Relaxed structures from a DFT study of P on N's site at the prismatic stacking fault on (11-20) in AlN (P63mc)

They can include metastable forms and reference structures, such as a clean host or a free molecule. Learned potentials proposed many of the starting structures, and made any amorphous part.

A guest at one site (Al120N119P), relaxed in r2SCAN:
240
Lattice="9.9579 0 0 0 10.7633 0 -2.4895 0 23.4933" pbc="T T T"
Al 0.007 0.904 0.709
N 3.089 0.903 0.704
Al 4.988 0.904 0.713
N 8.067 0.903 0.713
N 0.598 4.496 0.706
Al 2.497 4.497 0.703
N 5.578 4.496 0.709
Al 7.476 4.494 0.711
Al 0.008 6.287 0.712
N 3.088 6.288 0.711
Al 4.988 6.287 0.714
N 8.067 6.286 0.715
N 0.599 9.876 0.711
Al 2.498 9.876 0.711
N 5.578 9.875 0.714
Al 7.477 9.874 0.714
Al 2.497 1.811 2.241
N 0.598 1.809 2.254
N 5.579 1.809 2.258
Al 7.477 1.807 2.258
Al 0.007 3.601 2.257
N 3.089 3.602 2.25
Al 4.988 3.601 2.259
N 8.067 3.599 2.262
N 0.598 7.189 2.261
Al 2.498 7.192 2.257
N 5.578 7.189 2.263
Al 7.477 7.187 2.264
Al 0.008 8.981 2.263
N 3.088 8.983 2.263
Al 4.988 8.981 2.266
N 8.067 8.98 2.266
Al 0.005 0.911 3.801
N 3.093 0.913 3.78
Al 4.991 0.911 3.806
N 8.066 0.911 3.808
N 0.597 4.503 3.803
Al 2.496 4.512 3.79
N 5.579 4.503 3.807
Al 7.477 4.501 3.812
Al 0.007 6.295 3.813
N 3.088 6.304 3.81
Al 4.989 6.296 3.816
N 8.067 6.293 3.817
N 0.598 9.883 3.813
Al 2.499 9.888 3.809
N 5.579 9.881 3.817
Al 7.478 9.881 3.816
N 0.603 1.811 5.348
Al 2.504 1.824 5.301
N 3.086 3.621 5.334
N 5.574 1.811 5.356
Al 7.471 1.811 5.356
Al 0.006 3.605 5.355
Al 4.989 3.608 5.359
N 8.066 3.603 5.365
N 0.598 7.196 5.364
Al 2.499 7.223 5.354
N 5.58 7.196 5.367
Al 7.478 7.195 5.367
Al 0.01 8.985 5.367
N 3.09 9.008 5.368
Al 4.988 8.987 5.372
N 8.068 8.987 5.37
N 3.092 0.936 6.849
Al 2.494 4.586 6.849
Al -0.013 0.886 6.877
Al 5.003 0.911 6.918
N 8.07 0.9 6.89
N 0.595 4.51 6.898
N 5.582 4.504 6.906
Al 7.473 4.516 6.91
Al 0.003 6.297 6.915
Al 4.991 6.296 6.919
N 8.065 6.307 6.922
N 3.094 6.354 6.9
N 0.608 9.871 6.925
Al 2.506 9.901 6.93
N 5.571 9.872 6.933
Al 7.471 9.88 6.922
Al 2.382 1.985 8.211
N 0.525 1.816 8.416
N 5.683 1.812 8.423
Al 7.557 1.833 8.449
N 3.097 3.709 8.351
Al -0.008 3.614 8.462
Al 4.991 3.569 8.454
N 8.078 3.632 8.466
N 0.612 7.172 8.48
Al 2.507 7.204 8.489
N 5.583 7.179 8.486
Al 7.478 7.201 8.488
Al 0.019 8.954 8.479
N 3.097 9 8.5
Al 4.993 8.97 8.502
N 8.088 8.98 8.469
Al 0.067 0.906 10.023
Al 5.338 0.931 10.032
N 8.085 0.959 10.017
N 0.618 4.409 10.002
Al 2.524 4.429 9.997
N 5.576 4.412 9.997
Al 7.475 4.488 10.003
Al 0.026 6.267 10.007
N 3.096 6.328 10.007
Al 4.989 6.268 10.006
N 8.081 6.34 10.009
N 0.596 9.796 10.024
N 5.644 9.796 10.023
Al 7.533 9.84 10.02
Al 2.486 9.847 10.05
P 3.132 1.374 10.152
N 3.096 4.42 11.828
N 8.076 4.404 11.809
Al 0.02 4.468 11.81
Al 4.986 4.47 11.811
Al 2.505 6.249 11.812
N 0.605 6.326 11.816
N 5.591 6.325 11.812
Al 7.487 6.263 11.816
Al -0.004 9.816 11.833
N 8.087 9.754 11.822
Al 5.004 9.881 11.821
N 0.513 0.891 11.905
N 5.7 0.914 11.89
Al 7.572 0.855 11.869
N 3.093 9.759 11.86
Al 2.373 0.775 12.111
Al 2.506 3.547 13.348
N 0.609 3.579 13.346
N 5.577 3.58 13.343
Al 7.47 3.557 13.339
N 8.073 7.145 13.35
Al 0.007 7.169 13.346
Al 4.988 7.175 13.336
Al 7.467 8.923 13.347
N 5.576 8.96 13.35
Al -0.016 1.811 13.405
Al 5.003 1.789 13.358
N 8.076 1.785 13.395
N 3.097 7.127 13.354
N 0.611 8.947 13.364
Al 2.502 8.89 13.378
N 3.101 1.763 13.47
N 0.602 0.883 14.936
N 5.576 0.885 14.925
Al 7.468 0.871 14.924
Al 0.007 4.478 14.901
N 3.087 4.457 14.909
Al 4.983 4.478 14.899
N 8.066 4.463 14.896
Al 2.497 6.242 14.907
N 0.598 6.266 14.902
N 5.576 6.27 14.898
Al 7.473 6.252 14.902
N 3.085 9.836 14.918
N 8.064 9.843 14.898
Al 0.005 9.855 14.91
Al 4.987 9.857 14.907
Al 2.5 0.867 14.993
N 8.066 7.16 16.449
Al 0.004 1.784 16.475
N 3.093 1.785 16.505
Al 4.99 1.786 16.47
N 8.065 1.781 16.466
N 0.597 3.576 16.454
Al 2.498 3.573 16.463
N 5.578 3.579 16.452
Al 7.477 3.575 16.452
Al 0.007 7.162 16.452
N 3.087 7.156 16.453
Al 4.987 7.163 16.45
Al 2.496 8.945 16.468
N 0.597 8.955 16.46
N 5.577 8.956 16.456
Al 7.476 8.953 16.454
N 0.598 0.885 18.021
Al 2.496 0.884 18.036
N 5.579 0.886 18.018
Al 7.476 0.886 18.014
N -1.892 4.477 18.002
Al 0.007 4.478 18.004
N 3.088 4.478 18.01
Al 4.987 4.478 18.004
N 0.598 6.269 18.006
Al 2.497 6.267 18.008
N 5.577 6.27 18.005
Al 7.476 6.269 18.003
N -1.892 9.856 18.004
Al 0.007 9.856 18.009
N 3.087 9.855 18.013
Al 4.988 9.857 18.007
N -1.891 1.791 19.559
Al 0.006 1.791 19.562
N 3.089 1.792 19.572
Al 4.987 1.79 19.562
N 0.598 3.582 19.556
Al 2.498 3.583 19.56
N 5.577 3.583 19.556
Al 7.476 3.583 19.554
N -1.892 7.171 19.552
Al 0.007 7.171 19.554
N 3.088 7.171 19.556
Al 4.987 7.171 19.555
N 0.598 8.962 19.56
Al 2.497 8.961 19.563
N 5.577 8.963 19.559
Al 7.476 8.963 19.557
N 0.599 0.894 21.109
Al 2.497 0.895 21.116
N 5.578 0.894 21.111
Al 7.476 0.895 21.108
N -1.891 4.486 21.102
Al 0.007 4.486 21.102
N 3.088 4.487 21.106
Al 4.987 4.485 21.105
N 0.598 6.277 21.106
Al 2.498 6.278 21.108
N 5.577 6.277 21.107
Al 7.476 6.278 21.105
N -1.891 9.867 21.105
Al 0.008 9.866 21.106
N 3.088 9.866 21.109
Al 4.987 9.866 21.107
N -1.891 1.8 22.653
Al 0.007 1.799 22.651
N 3.089 1.8 22.659
Al 4.987 1.798 22.657
N 0.599 3.591 22.652
Al 2.498 3.592 22.656
N 5.577 3.591 22.656
Al 7.476 3.592 22.653
N -1.891 7.181 22.653
Al 0.008 7.181 22.653
N 3.088 7.181 22.655
Al 4.987 7.18 22.656
N 0.599 8.972 22.657
Al 2.498 8.972 22.66
N 5.578 8.972 22.659
Al 7.476 8.973 22.656

A guest at one site (Al120N119P), relaxed in r2SCAN:
240
Lattice="9.9579 0 0 0 10.7633 0 -2.4895 0 23.4933" pbc="T T T"
Al 0.007 0.898 0.706
N 3.087 0.897 0.702
Al 4.986 0.898 0.709
N 8.066 0.897 0.707
N 0.597 4.49 0.699
Al 2.496 4.489 0.688
N 5.578 4.489 0.704
Al 7.475 4.488 0.704
Al 0.006 6.281 0.704
N 3.087 6.281 0.699
Al 4.987 6.281 0.707
N 8.066 6.28 0.708
N 0.597 9.87 0.707
Al 2.497 9.871 0.703
N 5.577 9.87 0.71
Al 7.476 9.869 0.709
Al 0.004 3.587 2.245
N 3.091 3.584 2.222
Al 2.496 7.183 2.244
N 0.597 1.796 2.256
Al 2.497 1.796 2.25
N 5.577 1.794 2.261
Al 7.475 1.794 2.258
Al 4.989 3.587 2.252
N 8.065 3.587 2.251
N 0.597 7.179 2.255
N 5.577 7.179 2.258
Al 7.476 7.177 2.26
Al 0.006 8.971 2.257
N 3.087 8.973 2.251
Al 4.987 8.972 2.26
N 8.066 8.969 2.26
Al 2.5 4.486 3.75
Al 0.009 0.896 3.807
N 3.086 0.904 3.801
Al 4.983 0.897 3.813
N 8.066 0.897 3.808
N 0.6 4.483 3.791
N 5.576 4.483 3.802
Al 7.471 4.483 3.801
Al 0.005 6.275 3.803
N 3.086 6.279 3.787
Al 4.988 6.276 3.806
N 8.065 6.276 3.811
N 0.597 9.867 3.808
Al 2.497 9.878 3.797
N 5.578 9.868 3.811
Al 7.475 9.868 3.81
Al -0.007 3.569 5.328
N 3.088 3.598 5.289
N 8.071 3.573 5.338
Al 2.499 7.206 5.32
N 3.095 8.971 5.33
N 0.605 1.784 5.366
Al 2.506 1.793 5.366
N 5.566 1.788 5.375
Al 7.467 1.788 5.361
Al 4.997 3.592 5.369
N 0.599 7.175 5.352
N 5.577 7.17 5.359
Al 7.471 7.179 5.361
Al 0.002 8.963 5.356
Al 4.992 8.963 5.361
N 8.063 8.969 5.362
Al 2.395 4.613 6.701
N 3.089 0.822 6.884
Al -0.007 0.855 6.892
Al 4.994 0.874 6.93
N 8.072 0.883 6.897
N 0.524 4.497 6.872
N 5.678 4.492 6.881
Al 7.554 4.506 6.889
Al -0.01 6.298 6.912
N 3.088 6.339 6.866
Al 4.996 6.253 6.91
N 8.07 6.314 6.925
N 0.599 9.831 6.918
Al 2.5 9.813 6.893
N 5.576 9.838 6.925
Al 7.47 9.86 6.919
Al 2.404 1.535 8.473
N 0.537 1.715 8.478
N 5.681 1.721 8.481
Al 7.556 1.768 8.483
Al 0.061 3.558 8.482
P 3.137 3.585 8.487
Al 5.346 3.56 8.489
N 8.085 3.59 8.477
N 5.574 7.145 8.477
N 0.609 7.151 8.477
Al 2.503 7.17 8.479
Al 7.467 7.196 8.49
Al 0.01 8.934 8.485
N 3.092 8.949 8.466
Al 4.984 8.929 8.484
N 8.074 8.976 8.478
Al 0.003 0.848 10.03
N 3.103 0.826 10.005
Al 5.002 0.863 9.993
N 8.086 0.931 10.029
Al 7.576 4.512 10.041
Al 0.003 6.319 10.034
Al 4.992 6.273 10.021
N 8.081 6.384 10.033
N 0.608 9.755 10.03
Al 2.512 9.767 10.044
N 5.589 9.767 10.019
Al 7.482 9.845 10.02
N 0.513 4.45 10.055
N 5.697 4.45 10.059
N 3.084 6.427 10.08
Al 2.379 4.617 10.219
N 0.614 0.94 11.82
Al 2.51 0.855 11.811
N 5.578 0.95 11.809
Al 7.477 0.882 11.821
Al 5.012 4.513 11.834
Al 7.463 6.303 11.832
N 0.626 6.376 11.839
N 5.573 6.373 11.835
Al 0.013 9.849 11.835
N 8.076 9.792 11.829
Al 4.994 9.853 11.824
Al -0.008 4.533 11.87
N 3.107 4.52 11.919
N 8.079 4.465 11.863
Al 2.53 6.381 11.893
N 3.099 9.762 11.851
Al 0.011 1.817 13.332
N 3.09 1.791 13.329
Al 4.985 1.818 13.329
N 8.073 1.789 13.338
N 0.606 3.601 13.358
Al 2.498 3.581 13.37
N 5.583 3.599 13.354
Al 7.474 3.572 13.353
Al 0.004 7.209 13.365
N 3.107 7.207 13.424
Al 4.993 7.215 13.37
N 8.072 7.177 13.363
N 0.604 8.985 13.372
Al 2.495 8.966 13.391
N 5.591 8.991 13.365
Al 7.477 8.955 13.357
N 0.597 0.916 14.896
Al 2.496 0.905 14.899
N 5.576 0.918 14.893
Al 7.474 0.898 14.897
Al 0.005 4.496 14.913
N 3.088 4.482 14.926
Al 4.985 4.498 14.908
N 8.066 4.48 14.907
N 0.597 6.288 14.91
Al 2.496 6.272 14.933
N 5.58 6.288 14.911
Al 7.476 6.272 14.91
Al 0.004 9.89 14.913
N 3.09 9.884 14.922
Al 4.987 9.891 14.909
N 8.066 9.872 14.906
Al 0.007 1.803 16.45
Al 4.987 1.805 16.448
N 8.066 1.798 16.447
N 3.088 1.801 16.45
N 0.598 3.594 16.457
Al 2.497 3.591 16.466
N 5.578 3.595 16.454
Al 7.475 3.59 16.456
Al 0.007 7.186 16.458
N 3.088 7.185 16.47
Al 4.987 7.185 16.459
N 8.067 7.182 16.454
N 0.599 8.979 16.455
Al 2.498 8.978 16.463
N 5.577 8.979 16.453
Al 7.476 8.974 16.454
N 0.598 0.903 17.999
Al 2.497 0.902 18.002
N 5.577 0.903 17.999
Al 7.476 0.902 17.999
N -1.892 4.491 18.004
Al 0.006 4.492 18.004
N 3.088 4.492 18.011
Al 4.987 4.492 18.004
N 0.598 6.284 18.006
Al 2.497 6.284 18.013
N 5.578 6.284 18.007
Al 7.476 6.283 18.004
N -1.892 9.873 18.004
Al 0.007 9.875 18.004
N 3.088 9.875 18.01
Al 4.987 9.875 18.005
N -1.892 1.8 19.55
Al 0.007 1.8 19.55
N 0.598 3.591 19.55
N 3.087 1.8 19.552
Al 4.986 1.8 19.551
Al 2.497 3.592 19.556
N 5.577 3.591 19.552
Al 7.475 3.592 19.551
N -1.892 7.183 19.553
Al 0.007 7.183 19.553
N 3.088 7.184 19.559
Al 4.987 7.182 19.555
N 0.598 8.974 19.552
Al 2.497 8.975 19.557
N 5.577 8.974 19.553
Al 7.476 8.974 19.553
N 0.598 0.9 21.098
Al 2.497 0.901 21.102
N 5.577 0.9 21.1
Al 7.476 0.901 21.099
N -1.892 4.491 21.099
Al 0.007 4.49 21.096
N 3.088 4.491 21.103
Al 4.986 4.49 21.101
N 0.598 6.282 21.1
Al 2.497 6.283 21.105
N 5.577 6.282 21.103
Al 7.475 6.283 21.101
N -1.892 9.872 21.102
Al 0.007 9.872 21.101
N 3.088 9.873 21.105
Al 4.986 9.872 21.103
N -1.892 1.798 22.65
Al 0.008 1.798 22.647
N 0.599 3.589 22.639
Al 2.497 3.59 22.649
N 5.577 3.589 22.648
Al 7.475 3.59 22.646
N -1.892 7.181 22.65
Al 0.007 7.181 22.646
N 0.598 8.972 22.648
N 3.087 1.798 22.652
Al 4.986 1.797 22.651
N 3.088 7.181 22.653
Al 4.986 7.18 22.653
Al 2.497 8.973 22.653
N 5.577 8.972 22.652
Al 7.475 8.973 22.651

A guest at one site (Al120N119P), relaxed in r2SCAN:
240
Lattice="9.9579 0 0 0 10.7633 0 -2.4895 0 23.4933" pbc="T T T"
Al 0.004 0.899 0.692
N 3.092 0.896 0.667
Al 4.99 0.899 0.698
N 8.065 0.899 0.698
N 0.597 4.491 0.7
Al 2.496 4.495 0.69
N 5.578 4.491 0.703
Al 7.476 4.489 0.706
Al 0.007 6.283 0.704
N 3.087 6.286 0.699
Al 4.987 6.284 0.707
N 8.066 6.281 0.707
N 0.598 9.871 0.703
Al 2.498 9.871 0.699
N 5.577 9.87 0.708
Al 7.476 9.869 0.705
N 0.6 1.798 2.238
Al 2.5 1.799 2.193
N 5.577 1.797 2.249
Al 7.472 1.796 2.248
Al 0.006 3.59 2.25
N 3.087 3.593 2.234
Al 2.498 7.192 2.245
Al 4.989 3.59 2.252
N 8.066 3.589 2.258
N 0.597 7.182 2.255
N 5.578 7.183 2.258
Al 7.476 7.181 2.257
Al 0.01 8.974 2.256
N 3.087 8.98 2.252
Al 4.984 8.975 2.262
N 8.066 8.973 2.257
N 3.09 0.912 3.729
Al -0.007 0.886 3.776
Al 4.998 0.908 3.816
N 8.071 0.886 3.785
N 0.6 4.493 3.796
Al 2.499 4.522 3.766
N 5.578 4.487 3.805
Al 7.472 4.492 3.807
Al 0.002 6.28 3.803
N 3.095 6.288 3.78
Al 4.992 6.28 3.809
N 8.064 6.283 3.808
N 0.606 9.864 3.814
Al 2.508 9.871 3.818
N 5.566 9.868 3.822
Al 7.467 9.864 3.81
Al 2.4 1.926 5.14
N 0.526 1.821 5.318
N 5.677 1.814 5.33
Al 7.558 1.814 5.341
N 3.089 3.657 5.314
Al 2.502 7.125 5.347
Al -0.005 8.941 5.344
N 3.09 8.9 5.343
N 8.072 8.955 5.347
Al -0.007 3.623 5.361
Al 4.998 3.579 5.361
N 8.071 3.625 5.371
N 0.6 7.152 5.366
N 5.576 7.158 5.374
Al 7.472 7.168 5.369
Al 4.998 8.961 5.384
Al 0.075 0.889 6.929
P 3.109 0.921 6.943
Al 5.329 0.886 6.928
N 8.088 0.907 6.931
N 0.604 4.471 6.93
Al 2.504 4.477 6.926
N 5.565 4.465 6.931
Al 7.465 4.501 6.928
Al 0.009 6.266 6.929
N 3.083 6.275 6.933
Al 4.982 6.261 6.929
N 8.066 6.291 6.932
Al 2.4 9.619 6.926
N 0.526 9.794 6.931
N 5.678 9.806 6.931
Al 7.559 9.839 6.928
N 0.535 1.817 8.544
N 5.681 1.809 8.531
Al 7.552 1.833 8.521
Al -0.009 3.605 8.501
Al 4.997 3.561 8.503
N 8.076 3.63 8.489
N 3.099 3.67 8.541
N 0.608 7.148 8.494
Al 2.502 7.152 8.518
N 5.583 7.155 8.487
Al 7.472 7.189 8.496
Al -0.004 8.923 8.522
N 3.098 8.914 8.515
Al 4.997 8.944 8.48
N 8.079 8.963 8.514
Al 2.396 1.962 8.738
Al -0.006 0.88 10.049
Al 5.01 0.911 10.022
N 8.079 0.946 10.041
N 0.614 4.433 10.028
N 5.586 4.429 10.025
Al 7.477 4.496 10.023
Al 0.01 6.278 10.029
Al 4.999 6.282 10.025
N 8.074 6.345 10.024
N 0.619 9.805 10.018
N 5.572 9.808 10.011
Al 2.518 9.882 10.011
Al 7.471 9.865 10.022
N 3.109 1.001 10.111
Al 2.509 4.544 10.053
N 3.106 6.361 10.056
N 0.605 0.942 11.843
Al 7.484 0.88 11.837
N 5.595 0.95 11.832
N 3.098 4.437 11.845
N 8.079 4.423 11.824
Al 0.015 4.49 11.83
Al 4.994 4.494 11.828
N 0.608 6.346 11.83
Al 2.505 6.292 11.85
N 5.591 6.346 11.829
Al 7.484 6.277 11.828
N 3.095 9.788 11.827
N 8.078 9.787 11.822
Al 0.018 9.853 11.828
Al 4.989 9.868 11.821
Al 2.5 0.872 11.874
Al 4.99 1.813 13.345
N 5.585 3.595 13.349
Al 7.476 3.564 13.341
Al 4.99 7.199 13.348
Al 7.475 8.944 13.345
N 5.584 8.979 13.349
Al 0.005 1.813 13.351
N 3.098 1.787 13.371
N 8.074 1.784 13.353
N 0.606 3.593 13.35
Al 2.498 3.566 13.352
Al 0.006 7.196 13.351
N 3.099 7.171 13.368
N 8.074 7.165 13.354
Al 2.499 8.945 13.352
N 0.607 8.972 13.356
N 0.598 0.903 14.902
Al 2.496 0.888 14.914
N 5.578 0.904 14.9
Al 7.474 0.886 14.902
Al 0.006 4.493 14.9
N 3.088 4.478 14.904
Al 4.985 4.494 14.9
N 8.066 4.476 14.896
N 0.598 6.283 14.901
Al 2.496 6.267 14.91
N 5.578 6.284 14.9
Al 7.474 6.266 14.902
Al 0.006 9.876 14.902
N 3.088 9.861 14.902
Al 4.986 9.877 14.9
N 8.066 9.859 14.896
Al 0.007 1.797 16.449
Al 4.988 1.797 16.449
N 8.067 1.793 16.447
N 0.598 3.589 16.447
N 5.578 3.59 16.447
Al 7.476 3.585 16.447
Al 0.008 7.178 16.449
Al 4.987 7.179 16.449
N 8.067 7.174 16.447
N 0.598 8.97 16.447
N 5.577 8.971 16.446
Al 7.476 8.966 16.447
N 3.089 1.794 16.454
Al 2.498 3.585 16.452
N 3.088 7.175 16.452
Al 2.498 8.967 16.451
N 0.599 0.897 17.996
Al 2.497 0.896 18.001
N 5.578 0.897 17.998
Al 7.476 0.896 17.996
N -1.891 4.486 17.996
Al 0.007 4.488 17.996
N 3.088 4.487 18
Al 4.987 4.488 17.998
N 0.598 6.279 17.998
Al 2.497 6.279 18.001
N 5.577 6.28 17.999
Al 7.476 6.278 17.998
N -1.891 9.867 17.997
Al 0.008 9.868 17.997
N 3.088 9.868 18
Al 4.987 9.869 17.998
N -1.891 1.797 19.544
Al 0.007 1.797 19.541
N 3.089 1.798 19.548
Al 4.987 1.797 19.546
N 0.598 3.589 19.544
Al 2.498 3.589 19.548
N 5.577 3.589 19.548
Al 7.476 3.589 19.546
N -1.891 7.179 19.547
Al 0.008 7.179 19.546
N 3.088 7.179 19.549
Al 4.987 7.178 19.549
N 0.598 8.97 19.546
Al 2.497 8.97 19.549
N 5.577 8.97 19.548
Al 7.476 8.97 19.547
N 0.599 0.897 21.085
Al 2.498 0.899 21.095
N 5.577 0.898 21.095
Al 7.475 0.899 21.092
N -1.891 4.49 21.094
Al 0.007 4.49 21.091
N 3.088 4.489 21.097
Al 4.987 4.488 21.097
N 0.598 6.281 21.095
Al 2.498 6.281 21.099
N 5.577 6.28 21.099
Al 7.476 6.281 21.097
N -1.891 9.87 21.096
Al 0.008 9.869 21.094
N 3.088 9.87 21.099
Al 4.987 9.869 21.098
N -1.892 1.8 22.638
Al 0.007 1.8 22.626
N 3.089 1.8 22.643
Al 4.986 1.798 22.643
N 0.598 3.592 22.638
Al 2.498 3.592 22.646
N 5.577 3.591 22.648
Al 7.475 3.592 22.643
N -1.892 7.18 22.646
Al 0.008 7.181 22.643
N 3.088 7.18 22.649
Al 4.987 7.179 22.649
N 0.598 8.971 22.644
Al 2.497 8.972 22.65
N 5.577 8.971 22.648
Al 7.476 8.972 22.646

A guest at one site (Al120N119P), relaxed in r2SCAN:
240
Lattice="9.9579 0 0 0 10.7633 0 -2.4895 0 23.4933" pbc="T T T"
Al 2.501 4.487 0.641
Al 0.01 0.899 0.703
N 3.087 0.905 0.699
Al 4.984 0.901 0.709
N 8.067 0.898 0.704
N 0.601 4.486 0.685
N 5.578 4.486 0.696
Al 7.473 4.484 0.696
Al 0.007 6.278 0.697
N 3.088 6.281 0.681
Al 4.99 6.279 0.7
N 8.067 6.277 0.705
N 0.598 9.87 0.702
Al 2.499 9.88 0.693
N 5.579 9.872 0.705
Al 7.477 9.87 0.704
Al -0.006 3.574 2.224
N 3.091 3.598 2.177
N 8.072 3.573 2.233
N 0.601 7.18 2.245
Al 2.5 7.208 2.214
Al 0.003 8.967 2.249
N 3.096 8.973 2.226
N 0.607 1.789 2.262
Al 2.508 1.793 2.265
N 5.566 1.792 2.27
Al 7.467 1.788 2.257
Al 4.998 3.596 2.263
N 5.579 7.175 2.253
Al 7.473 7.179 2.254
Al 4.993 8.967 2.255
N 8.064 8.969 2.255
Al 2.4 4.61 3.588
N 3.09 0.818 3.788
Al -0.005 0.865 3.791
Al 4.998 0.885 3.831
N 8.073 0.877 3.792
N 0.526 4.508 3.765
N 5.679 4.503 3.776
Al 7.559 4.5 3.788
Al -0.006 6.31 3.809
N 3.09 6.339 3.762
Al 4.998 6.266 3.808
N 8.072 6.31 3.817
N 0.601 9.839 3.812
Al 2.502 9.807 3.793
N 5.577 9.846 3.819
Al 7.473 9.854 3.816
Al 2.402 1.526 5.377
N 0.528 1.721 5.379
N 5.678 1.733 5.379
Al 7.56 1.754 5.377
Al 0.075 3.581 5.378
P 3.115 3.591 5.383
Al 5.336 3.58 5.378
N 8.087 3.587 5.379
N 0.606 7.161 5.379
Al 2.507 7.152 5.378
N 5.566 7.155 5.379
Al 7.468 7.18 5.378
Al 0.012 8.958 5.377
N 3.084 8.951 5.378
Al 4.985 8.953 5.378
N 8.067 8.972 5.379
Al 4.997 0.875 6.922
Al -0.009 6.302 6.944
Al 4.997 6.257 6.946
N 8.071 6.318 6.939
N 0.601 9.83 6.944
N 5.577 9.838 6.937
Al 7.471 9.861 6.938
N 3.09 0.822 6.965
Al -0.006 0.854 6.961
N 8.072 0.883 6.962
N 0.525 4.502 6.993
N 5.679 4.496 6.981
Al 7.558 4.509 6.966
N 3.09 6.348 6.996
Al 2.501 9.813 6.959
Al 2.396 4.623 7.171
N 0.614 1.779 8.488
Al 2.508 1.813 8.489
N 5.574 1.784 8.481
Al 7.467 1.808 8.5
Al -0.007 3.55 8.535
Al 4.999 3.575 8.497
N 8.079 3.581 8.521
N 0.609 7.169 8.509
Al 2.5 7.227 8.548
N 5.586 7.165 8.502
Al 7.473 7.199 8.506
Al 0.003 8.944 8.51
Al 4.993 8.945 8.505
N 3.104 8.98 8.527
N 8.072 8.977 8.498
N 3.1 3.604 8.576
Al 0.018 0.896 10.02
Al 4.99 0.899 10.015
N 3.097 0.967 10.023
N 8.078 0.962 10.02
N 0.612 4.414 10.043
N 5.587 4.419 10.033
Al 7.478 4.484 10.031
Al 0.015 6.27 10.027
N 3.097 6.339 10.046
Al 4.994 6.274 10.026
N 8.079 6.336 10.02
N 0.609 9.808 10.022
N 5.59 9.811 10.02
Al 2.505 9.886 10.029
Al 7.484 9.874 10.02
Al 2.507 4.476 10.088
Al 2.506 0.905 11.826
Al 7.483 0.899 11.821
N 0.61 0.966 11.822
N 5.587 0.968 11.819
N 8.076 4.428 11.831
Al 0.01 4.493 11.838
Al 5 4.495 11.835
N 0.608 6.346 11.829
Al 2.504 6.289 11.843
N 5.591 6.348 11.827
Al 7.485 6.28 11.824
N 3.099 9.815 11.828
N 8.078 9.808 11.822
Al 0.015 9.876 11.824
Al 4.995 9.878 11.822
N 3.106 4.439 11.864
Al 0.008 1.82 13.341
Al 4.988 1.821 13.341
N 8.075 1.789 13.346
Al 7.477 3.569 13.346
Al 0.007 7.205 13.344
Al 4.989 7.206 13.343
N 8.075 7.174 13.348
N 0.607 8.984 13.347
Al 2.498 8.958 13.345
N 5.586 8.986 13.346
Al 7.477 8.954 13.34
N 3.096 1.792 13.352
N 0.606 3.599 13.355
Al 2.497 3.57 13.362
N 5.588 3.599 13.355
N 3.098 7.181 13.358
N 0.599 0.909 14.894
Al 2.497 0.892 14.9
N 5.578 0.909 14.894
Al 7.475 0.891 14.896
Al 0.006 4.501 14.9
N 3.089 4.486 14.906
Al 4.986 4.501 14.901
N 8.067 4.484 14.896
N 0.599 6.291 14.895
Al 2.497 6.276 14.903
N 5.578 6.292 14.895
Al 7.475 6.274 14.897
Al 0.007 9.882 14.897
N 3.089 9.867 14.898
Al 4.986 9.883 14.897
N 8.067 9.865 14.893
Al 0.009 1.801 16.443
N 3.088 1.798 16.445
Al 4.988 1.802 16.445
N 8.067 1.797 16.442
N 0.599 3.593 16.442
N 5.578 3.594 16.445
Al 7.477 3.59 16.444
Al 0.008 7.185 16.443
N 3.089 7.181 16.447
Al 4.988 7.184 16.446
N 8.067 7.18 16.442
N 0.599 8.977 16.442
Al 2.498 8.973 16.446
N 5.578 8.977 16.443
Al 7.477 8.972 16.444
Al 2.498 3.59 16.45
N 0.599 0.901 17.992
Al 2.498 0.9 17.996
N 5.578 0.901 17.995
Al 7.477 0.9 17.993
N -1.891 4.49 17.992
Al 0.008 4.492 17.989
N 3.089 4.491 17.997
Al 4.987 4.491 17.995
N 0.599 6.284 17.991
Al 2.498 6.283 17.996
N 5.578 6.284 17.995
Al 7.476 6.283 17.993
N -1.891 9.871 17.994
Al 0.008 9.873 17.992
N 3.089 9.872 17.996
Al 4.987 9.873 17.995
N -1.891 1.799 19.543
Al 0.009 1.799 19.541
N 3.088 1.799 19.546
Al 4.987 1.798 19.545
N 0.6 3.59 19.532
Al 2.498 3.591 19.543
N 5.578 3.59 19.542
Al 7.476 3.591 19.539
N -1.891 7.182 19.542
Al 0.008 7.183 19.539
N 3.089 7.182 19.544
Al 4.987 7.181 19.545
N 0.599 8.974 19.541
Al 2.498 8.974 19.545
N 5.578 8.973 19.544
Al 7.476 8.974 19.543
N 0.599 0.899 21.09
Al 2.498 0.9 21.096
N 5.578 0.899 21.095
Al 7.476 0.9 21.093
N -1.891 4.491 21.086
Al 0.008 4.491 21.074
N 3.09 4.491 21.091
Al 4.987 4.489 21.091
N 0.599 6.283 21.085
Al 2.499 6.283 21.093
N 5.578 6.282 21.094
Al 7.476 6.283 21.091
N -1.891 9.871 21.094
Al 0.008 9.872 21.09
N 3.089 9.871 21.096
Al 4.987 9.87 21.096
N -1.891 1.798 22.644
Al 0.009 1.798 22.639
N 3.089 1.796 22.649
Al 4.987 1.796 22.646
N 0.603 3.586 22.607
Al 2.501 3.589 22.639
N 5.576 3.589 22.638
Al 7.473 3.589 22.632
N -1.892 7.181 22.641
Al 0.008 7.185 22.631
N 3.089 7.181 22.644
Al 4.988 7.178 22.646
N 0.599 8.976 22.638
Al 2.499 8.974 22.647
N 5.578 8.971 22.646
Al 7.476 8.973 22.644
